Relaxed structures from a DFT study of Co on Ge's site at the 90° Shockley partial in Ge (Fd-3m)

They can include metastable forms and reference structures, such as a clean host or a free molecule. Learned potentials proposed many of the starting structures, and made any amorphous part.

The defect in the dipole's cell (CoGe575, charge -1, net moment 2 μB), relaxed in r2SCAN:
576
Lattice="19.6782 -19.7375 0.0104 21.9969 19.7375 -0.0297 0 0 16.0607" pbc="T T T"
Ge 20.505 -16.857 0.016
Ge 22.786 -16.019 0.013
Ge 15.733 -13.576 0.01
Ge 22.697 -13.561 0.008
Ge 18.051 -12.742 0.013
Ge 24.975 -12.693 0.005
Ge 11.011 -10.308 0.014
Ge 18.021 -10.274 0.008
Ge 24.949 -10.25 0.001
Ge 20.343 -9.452 0.006
Ge 20.376 -6.988 0.006
Ge 15.732 -6.161 0.001
Ge 22.701 -6.163 0.001
Ge 29.577 -6.185 0.009
Ge 8.613 -6.149 0.008
Ge 36.285 -3.751 0.007
Ge 15.836 -3.69 0.001
Ge 22.811 -3.701 0.001
Ge 29.638 -3.742 0.006
Ge 3.827 -2.88 0.022
Ge 18.209 -2.878 0
Ge 25.144 -2.879 -0.009
Ge 18.528 -0.425 0.007
Ge 1.129 0.413 0.035
Ge 35.514 2.802 -0.002
Ge 7.676 2.918 -0.006
Ge 21.158 2.87 -0.001
Ge 14.361 3.023 0.015
Ge 30.654 3.542 0.018
Ge 23.508 3.697 -0.002
Ge 37.817 3.693 -0.009
Ge 16.663 3.771 0.002
Ge 30.664 6.055 0.012
Ge 16.721 6.208 0.005
Ge 23.614 6.16 -0.003
Ge 33.004 6.921 -0.01
Ge 19.027 7.012 -0.003
Ge 25.958 6.965 -0.001
Ge 25.985 9.436 -0.004
Ge 12.158 9.467 -0.015
Ge 19.044 9.461 0.002
Ge 14.453 10.277 0.023
Ge 21.35 10.284 -0.007
Ge 28.319 10.25 0.007
Ge 21.31 12.742 -0.007
Ge 28.291 12.731 -0.005
Ge 16.702 13.545 -0.002
Ge 23.617 13.563 -0.01
Ge 23.519 16.024 -0.01
Ge 18.875 16.84 -0.005
Ge 31.858 -2.744 0.095
Ge 3.495 -0.415 0.084
Ge 7.953 0.448 0.072
Ge 14.418 12.714 0.057
Ge 13.927 0.644 0.274
Co 32.53 -0.54 0.701
Ge 11.607 0.651 1.304
Ge 11.045 3.004 1.84
Ge 12.198 -6.087 1.942
Ge 12.235 -3.58 1.874
Ge 34.662 -0.515 1.86
Ge 24.358 0.399 1.932
Ge 8.719 7.074 1.935
Ge 17.042 -16.857 2.021
Ge 19.337 -16.018 2.024
Ge 19.235 -13.56 2.017
Ge 26.127 -13.525 1.997
Ge 14.51 -12.799 2.018
Ge 21.537 -12.733 2.013
Ge 14.505 -10.302 2.009
Ge 21.504 -10.276 2.01
Ge 28.38 -10.24 1.979
Ge 16.842 -9.464 2.018
Ge 30.692 -9.479 2
Ge 9.841 -9.446 2.023
Ge 23.807 -9.44 2.01
Ge 30.686 -7.057 2.003
Ge 16.877 -6.984 2.02
Ge 23.836 -6.989 2.008
Ge 9.845 -6.934 2.011
Ge 19.222 -6.169 2.015
Ge 26.145 -6.173 1.999
Ge 5.033 -3.692 2.034
Ge 19.33 -3.701 2.018
Ge 26.239 -3.722 2.001
Ge 21.68 -2.875 2.006
Ge 28.553 -2.934 2.023
Ge 35.176 -2.92 2.028
Ge 7.355 -2.829 2.043
Ge 14.679 -2.816 1.986
Ge 28.916 -0.49 1.959
Ge 21.98 -0.42 1.987
Ge 17.495 0.426 2.036
Ge 39.362 0.416 1.991
Ge 4.266 2.886 2.014
Ge 17.722 2.884 2.013
Ge 24.67 2.853 1.99
Ge 34.195 3.522 2
Ge 27.069 3.629 1.982
Ge 20.045 3.707 2.008
Ge 6.511 3.77 1.979
Ge 13.274 3.902 1.995
Ge 34.169 6.042 1.994
Ge 27.136 6.112 1.992
Ge 20.147 6.165 2.004
Ge 13.3 6.308 2.008
Ge 29.501 6.9 2.029
Ge 15.608 7.046 2.012
Ge 22.469 6.993 2.002
Ge 29.512 9.41 2.011
Ge 15.607 9.475 2.022
Ge 22.499 9.456 2.002
Ge 17.9 10.292 2.007
Ge 24.822 10.276 2
Ge 17.856 12.737 2.006
Ge 24.794 12.744 2
Ge 20.146 13.561 2.002
Ge 27.116 13.575 2.001
Ge 20.042 16.012 1.996
Ge 22.324 16.848 1.994
Ge 22.012 19.311 2.004
Ge 32.949 -6.191 2.076
Ge 32.893 -3.739 2.093
Ge 15.181 -0.384 2.083
Ge 4.671 0.434 2.089
Ge 31.78 2.653 2.059
Ge 7.086 -0.356 2.196
Ge 31.273 0.176 2.495
Ge 11.743 -0.357 3.607
Ge 11.131 -2.766 3.909
Ge 27.712 0.354 3.916
Ge 35.813 0.369 3.863
Ge 9.889 3.857 3.861
Ge 9.875 6.282 3.919
Ge 20.513 -16.852 4.032
Ge 22.791 -16.011 4.032
Ge 15.736 -13.58 4.022
Ge 22.692 -13.56 4.022
Ge 18.054 -12.747 4.024
Ge 24.979 -12.728 4.015
Ge 11.008 -10.314 4.026
Ge 18.026 -10.282 4.02
Ge 24.941 -10.284 4.013
Ge 20.346 -9.459 4.018
Ge 27.233 -9.464 3.996
Ge 13.336 -9.435 4.007
Ge 20.379 -6.997 4.017
Ge 27.236 -7.037 4.007
Ge 13.351 -6.928 3.984
Ge 29.545 -6.301 4.011
Ge 22.699 -6.166 4.014
Ge 8.683 -6.061 4.029
Ge 15.714 -6.132 4.025
Ge 29.566 -3.896 4.025
Ge 36.31 -3.754 4.025
Ge 22.805 -3.709 4.009
Ge 15.79 -3.649 4.033
Ge 8.67 -3.538 4.022
Ge 3.798 -2.889 4.031
Ge 18.185 -2.862 4.027
Ge 25.128 -2.889 4.003
Ge 3.476 -0.424 4.037
Ge 25.382 -0.435 3.972
Ge 38.203 -0.431 3.964
Ge 1.147 0.422 4.014
Ge 20.879 0.416 4.028
Ge 28.184 2.788 4.024
Ge 35.506 2.83 3.995
Ge 14.296 2.911 3.979
Ge 21.17 2.871 4.01
Ge 7.624 3.017 4.014
Ge 16.608 3.717 4.015
Ge 23.521 3.695 3.996
Ge 37.821 3.692 3.994
Ge 16.698 6.172 4.016
Ge 23.625 6.163 4.002
Ge 33.003 6.912 4.007
Ge 19.009 6.989 4.01
Ge 25.973 6.971 3.995
Ge 12.162 7.079 4.012
Ge 19.034 9.442 4.008
Ge 12.153 9.499 4.017
Ge 26.004 9.452 4
Ge 14.457 10.278 4.027
Ge 21.339 10.272 4.01
Ge 28.344 10.285 4.007
Ge 14.43 12.709 4.045
Ge 21.302 12.73 4.008
Ge 28.339 12.784 4.003
Ge 16.71 13.542 4.021
Ge 23.606 13.553 4.005
Ge 23.5 16.011 4
Ge 18.887 16.849 4.002
Ge 18.505 -0.408 4.083
Ge 14.038 0.448 4.061
Ge 30.642 3.501 4.098
Ge 30.66 6.031 4.056
Ge 31.792 -2.993 4.188
Ge 8.053 0.628 4.3
Ge 31.215 -0.663 4.826
Ge 10.363 0.641 5.341
Ge 28.893 -0.651 5.785
Ge 10.925 2.984 5.869
Ge 17.024 -16.864 6.038
Ge 19.325 -16.029 6.04
Ge 19.227 -13.569 6.035
Ge 26.125 -13.511 6.038
Ge 14.555 -12.744 6.028
Ge 21.531 -12.743 6.033
Ge 14.528 -10.266 6.014
Ge 21.493 -10.286 6.029
Ge 28.387 -10.256 5.999
Ge 9.839 -9.452 6.034
Ge 23.796 -9.459 6.021
Ge 30.686 -9.457 6.035
Ge 16.861 -9.448 6.025
Ge 16.892 -6.978 6.021
Ge 23.815 -7.012 6.023
Ge 30.681 -7.036 6.042
Ge 9.843 -6.944 6.032
Ge 19.233 -6.167 6.023
Ge 26.12 -6.208 6.016
Ge 12.192 -6.095 6.008
Ge 26.175 -3.774 6.02
Ge 5.015 -3.714 6.027
Ge 19.344 -3.704 6.021
Ge 12.221 -3.59 5.984
Ge 28.475 -3.032 6.009
Ge 21.691 -2.874 6.018
Ge 35.175 -2.917 6.031
Ge 7.317 -2.826 6.019
Ge 21.995 -0.422 6.025
Ge 34.917 -0.447 5.967
Ge 24.334 0.417 5.999
Ge 39.37 0.411 5.963
Ge 4.271 2.898 6.029
Ge 17.707 2.878 6.025
Ge 24.644 2.87 6.013
Ge 13.235 3.747 5.996
Ge 20.04 3.7 6.015
Ge 27.021 3.671 6.006
Ge 34.32 3.664 6.029
Ge 6.521 3.792 6.042
Ge 27.117 6.142 6.012
Ge 34.233 6.138 6.015
Ge 13.269 6.194 6.003
Ge 20.144 6.162 6.016
Ge 29.476 6.934 6.032
Ge 8.734 7.048 5.955
Ge 15.572 7.004 6.021
Ge 22.47 6.983 6.011
Ge 15.588 9.448 6.031
Ge 22.498 9.446 6.013
Ge 29.503 9.431 6.017
Ge 17.893 10.257 6.017
Ge 24.822 10.262 6.01
Ge 17.862 12.699 6.012
Ge 24.788 12.73 6.008
Ge 20.145 13.558 6.014
Ge 27.107 13.557 6.008
Ge 20.051 16.015 6.01
Ge 22.335 16.85 6.011
Ge 22.051 19.319 5.995
Ge 32.98 -6.26 6.082
Ge 32.956 -3.84 6.137
Ge 14.633 -2.815 6.066
Ge 6.806 -0.386 6.128
Ge 4.503 0.429 6.069
Ge 17.324 0.432 6.093
Ge 32 2.786 6.128
Ge 14.897 -0.346 6.201
Ge 32.643 0.387 6.47
Ge 10.231 -0.39 7.62
Ge 10.851 -2.804 7.915
Ge 27.922 0.342 7.863
Ge 9.891 3.842 7.91
Ge 20.508 -16.857 8.049
Ge 22.789 -16.019 8.045
Ge 15.736 -13.568 8.043
Ge 22.698 -13.56 8.04
Ge 18.054 -12.739 8.044
Ge 24.976 -12.693 8.037
Ge 11.008 -10.302 8.046
Ge 18.022 -10.271 8.039
Ge 24.949 -10.25 8.032
Ge 13.345 -9.458 8.024
Ge 20.344 -9.451 8.037
Ge 27.251 -9.432 8.007
Ge 13.378 -6.968 8
Ge 20.374 -6.988 8.037
Ge 27.271 -6.992 8.023
Ge 15.732 -6.16 8.031
Ge 22.698 -6.164 8.032
Ge 29.579 -6.19 8.045
Ge 8.612 -6.148 8.038
Ge 36.321 -3.792 8.016
Ge 8.528 -3.671 8.028
Ge 15.835 -3.689 8.031
Ge 22.802 -3.702 8.033
Ge 18.207 -2.877 8.029
Ge 25.132 -2.879 8.024
Ge 18.527 -0.424 8.035
Ge 25.507 -0.433 7.961
Ge 38.349 -0.434 7.999
Ge 20.863 0.418 8.013
Ge 36.042 0.374 7.952
Ge 28.209 2.808 7.983
Ge 35.527 2.814 8.04
Ge 7.675 2.916 8.025
Ge 21.156 2.872 8.027
Ge 14.361 3.023 8.044
Ge 23.506 3.698 8.022
Ge 37.829 3.703 8.029
Ge 16.663 3.773 8.03
Ge 30.651 6.079 8.036
Ge 16.72 6.212 8.031
Ge 23.612 6.161 8.024
Ge 9.867 6.264 7.964
Ge 33 6.929 8.02
Ge 12.165 7.04 8.006
Ge 19.028 7.011 8.026
Ge 25.957 6.966 8.023
Ge 25.983 9.437 8.023
Ge 12.16 9.461 8.014
Ge 19.045 9.459 8.028
Ge 28.319 10.249 8.029
Ge 14.459 10.259 8.049
Ge 21.35 10.282 8.022
Ge 21.312 12.739 8.022
Ge 28.291 12.73 8.02
Ge 16.72 13.511 8.016
Ge 23.618 13.561 8.019
Ge 23.52 16.022 8.019
Ge 18.895 16.834 8.02
Ge 29.614 -3.744 8.053
Ge 3.828 -2.882 8.052
Ge 3.503 -0.416 8.117
Ge 1.141 0.414 8.071
Ge 7.951 0.447 8.103
Ge 30.625 3.578 8.055
Ge 14.433 12.69 8.082
Ge 31.926 -2.98 8.177
Ge 13.929 0.644 8.303
Ge 32.503 -0.644 8.73
Ge 11.608 0.65 9.334
Ge 34.803 -0.633 9.788
Ge 12.235 -3.578 9.904
Ge 11.046 3.002 9.87
Ge 19.236 -13.56 10.049
Ge 26.127 -13.528 10.028
Ge 14.504 -12.801 10.049
Ge 21.538 -12.733 10.045
Ge 14.502 -10.303 10.04
Ge 21.504 -10.275 10.041
Ge 28.378 -10.248 10.011
Ge 16.84 -9.466 10.049
Ge 30.691 -9.492 10.03
Ge 23.806 -9.439 10.041
Ge 30.683 -7.074 10.038
Ge 23.834 -6.987 10.039
Ge 9.845 -6.931 10.041
Ge 19.219 -6.17 10.046
Ge 26.144 -6.169 10.031
Ge 12.198 -6.085 9.973
Ge 19.325 -3.702 10.049
Ge 26.236 -3.715 10.031
Ge 35.221 -3.026 10.047
Ge 21.673 -2.875 10.037
Ge 14.68 -2.815 10.017
Ge 28.802 -0.452 9.985
Ge 21.964 -0.419 10.02
Ge 24.333 0.407 9.969
Ge 39.373 0.416 10.03
Ge 4.267 2.884 10.046
Ge 17.722 2.887 10.043
Ge 24.659 2.859 10.02
Ge 34.172 3.52 10.035
Ge 27.054 3.642 10.015
Ge 20.046 3.708 10.039
Ge 6.511 3.767 10.011
Ge 13.275 3.901 10.026
Ge 34.16 6.043 10.024
Ge 27.129 6.124 10.023
Ge 20.147 6.167 10.036
Ge 13.301 6.306 10.039
Ge 15.61 7.042 10.043
Ge 22.47 6.992 10.033
Ge 8.718 7.068 9.966
Ge 29.507 9.422 10.038
Ge 22.499 9.455 10.034
Ge 17.904 10.285 10.038
Ge 24.823 10.274 10.031
Ge 17.862 12.728 10.04
Ge 24.793 12.742 10.031
Ge 20.15 13.557 10.033
Ge 27.116 13.572 10.031
Ge 20.048 16.007 10.03
Ge 22.328 16.844 10.026
Ge 22.021 19.308 10.037
Ge 17.047 -16.858 10.057
Ge 19.341 -16.018 10.057
Ge 9.84 -9.441 10.054
Ge 16.875 -6.985 10.051
Ge 32.971 -6.279 10.126
Ge 5.032 -3.695 10.066
Ge 28.549 -2.914 10.068
Ge 7.355 -2.83 10.074
Ge 15.183 -0.383 10.114
Ge 4.672 0.432 10.124
Ge 17.498 0.428 10.067
Ge 31.707 2.759 10.131
Ge 29.491 6.919 10.058
Ge 15.61 9.471 10.056
Ge 32.952 -3.859 10.187
Ge 7.087 -0.358 10.229
Ge 31.093 0.351 10.429
Ge 11.745 -0.356 11.638
Ge 11.131 -2.766 11.94
Ge 35.761 0.339 11.897
Ge 9.89 3.855 11.892
Ge 24.978 -12.729 12.046
Ge 24.94 -10.285 12.043
Ge 20.343 -9.462 12.048
Ge 27.232 -9.464 12.026
Ge 13.335 -9.434 12.039
Ge 20.376 -6.999 12.047
Ge 27.235 -7.037 12.036
Ge 13.351 -6.927 12.015
Ge 29.543 -6.302 12.04
Ge 22.696 -6.166 12.044
Ge 22.801 -3.708 12.039
Ge 25.122 -2.884 12.033
Ge 25.354 -0.427 12.011
Ge 38.174 -0.438 11.977
Ge 27.669 0.376 11.969
Ge 35.484 2.811 12.019
Ge 14.297 2.911 12.011
Ge 21.17 2.872 12.044
Ge 7.625 3.015 12.044
Ge 16.609 3.717 12.047
Ge 23.521 3.695 12.034
Ge 37.804 3.677 12.022
Ge 16.699 6.172 12.05
Ge 23.625 6.164 12.036
Ge 9.875 6.279 11.95
Ge 32.998 6.915 12.041
Ge 19.01 6.99 12.044
Ge 25.972 6.973 12.032
Ge 12.162 7.075 12.043
Ge 19.033 9.444 12.046
Ge 12.154 9.494 12.049
Ge 26.003 9.453 12.034
Ge 21.339 10.272 12.043
Ge 28.343 10.285 12.042
Ge 21.301 12.729 12.043
Ge 28.338 12.784 12.035
Ge 23.606 13.551 12.038
Ge 23.498 16.009 12.035
Ge 18.893 16.847 12.036
Ge 20.514 -16.854 12.064
Ge 22.792 -16.013 12.062
Ge 15.727 -13.591 12.052
Ge 22.692 -13.561 12.053
Ge 18.046 -12.755 12.053
Ge 11.007 -10.312 12.056
Ge 18.021 -10.287 12.051
Ge 8.683 -6.061 12.061
Ge 15.713 -6.132 12.056
Ge 29.573 -3.897 12.052
Ge 36.324 -3.771 12.086
Ge 15.789 -3.648 12.064
Ge 8.67 -3.538 12.054
Ge 3.798 -2.892 12.064
Ge 18.184 -2.862 12.059
Ge 3.474 -0.426 12.072
Ge 18.505 -0.407 12.117
Ge 1.144 0.419 12.052
Ge 14.039 0.448 12.093
Ge 20.88 0.417 12.067
Ge 28.168 2.809 12.058
Ge 30.642 6.075 12.098
Ge 14.464 10.258 12.072
Ge 14.442 12.682 12.11
Ge 16.716 13.527 12.058
Ge 31.803 -2.999 12.2
Ge 30.609 3.575 12.166
Ge 8.055 0.626 12.331
Ge 31.266 -0.634 12.715
Ge 10.364 0.641 13.373
Ge 28.942 -0.65 13.764
Ge 10.926 2.984 13.901
Ge 14.525 -10.274 14.043
Ge 28.386 -10.256 14.028
Ge 26.12 -6.203 14.043
Ge 12.192 -6.094 14.039
Ge 26.183 -3.767 14.041
Ge 12.221 -3.59 14.015
Ge 28.483 -3.025 14.034
Ge 34.845 -0.461 14.004
Ge 39.329 0.402 13.997
Ge 13.235 3.747 14.027
Ge 20.041 3.7 14.049
Ge 34.223 6.116 14.043
Ge 13.269 6.194 14.036
Ge 20.144 6.162 14.05
Ge 8.734 7.049 13.985
Ge 22.471 6.983 14.045
Ge 22.499 9.446 14.047
Ge 24.822 10.262 14.044
Ge 24.788 12.73 14.041
Ge 20.141 13.561 14.049
Ge 27.108 13.556 14.042
Ge 22.33 16.85 14.045
Ge 22.024 19.317 14.024
Ge 17.016 -16.87 14.064
Ge 19.318 -16.034 14.067
Ge 19.223 -13.573 14.065
Ge 26.125 -13.511 14.068
Ge 14.546 -12.755 14.057
Ge 21.527 -12.745 14.062
Ge 21.492 -10.288 14.059
Ge 9.839 -9.452 14.067
Ge 16.858 -9.452 14.055
Ge 23.795 -9.459 14.05
Ge 30.686 -9.457 14.063
Ge 16.891 -6.981 14.052
Ge 23.816 -7.011 14.052
Ge 30.68 -7.036 14.071
Ge 9.844 -6.945 14.064
Ge 19.233 -6.168 14.053
Ge 32.969 -6.235 14.12
Ge 5.015 -3.715 14.06
Ge 19.344 -3.705 14.052
Ge 21.692 -2.874 14.051
Ge 35.146 -2.918 14.06
Ge 7.317 -2.826 14.05
Ge 14.634 -2.814 14.097
Ge 22 -0.422 14.066
Ge 4.503 0.429 14.1
Ge 17.324 0.432 14.126
Ge 24.341 0.415 14.052
Ge 31.972 2.729 14.128
Ge 4.272 2.897 14.059
Ge 17.708 2.877 14.058
Ge 24.646 2.869 14.051
Ge 34.287 3.635 14.056
Ge 27.023 3.671 14.054
Ge 6.522 3.792 14.072
Ge 27.118 6.143 14.051
Ge 29.475 6.944 14.083
Ge 15.574 7.001 14.058
Ge 15.59 9.443 14.077
Ge 29.501 9.437 14.059
Ge 17.891 10.263 14.056
Ge 17.855 12.709 14.062
Ge 20.045 16.018 14.051
Ge 32.911 -3.81 14.201
Ge 6.806 -0.386 14.16
Ge 14.897 -0.345 14.233
Ge 32.551 0.299 14.537
Ge 10.232 -0.39 15.651
Ge 10.852 -2.804 15.946
Ge 28.005 0.318 15.892
Ge 9.892 3.844 15.941
Ge 27.25 -9.429 16.035
Ge 13.378 -6.97 16.03
Ge 27.272 -6.989 16.049
Ge 25.559 -0.437 15.994
Ge 38.293 -0.435 16.039
Ge 35.961 0.35 16.018
Ge 20.864 0.417 16.049
Ge 28.234 2.791 16.016
Ge 9.867 6.267 15.994
Ge 12.165 7.045 16.037
Ge 13.346 -9.46 16.053
Ge 8.529 -3.671 16.058
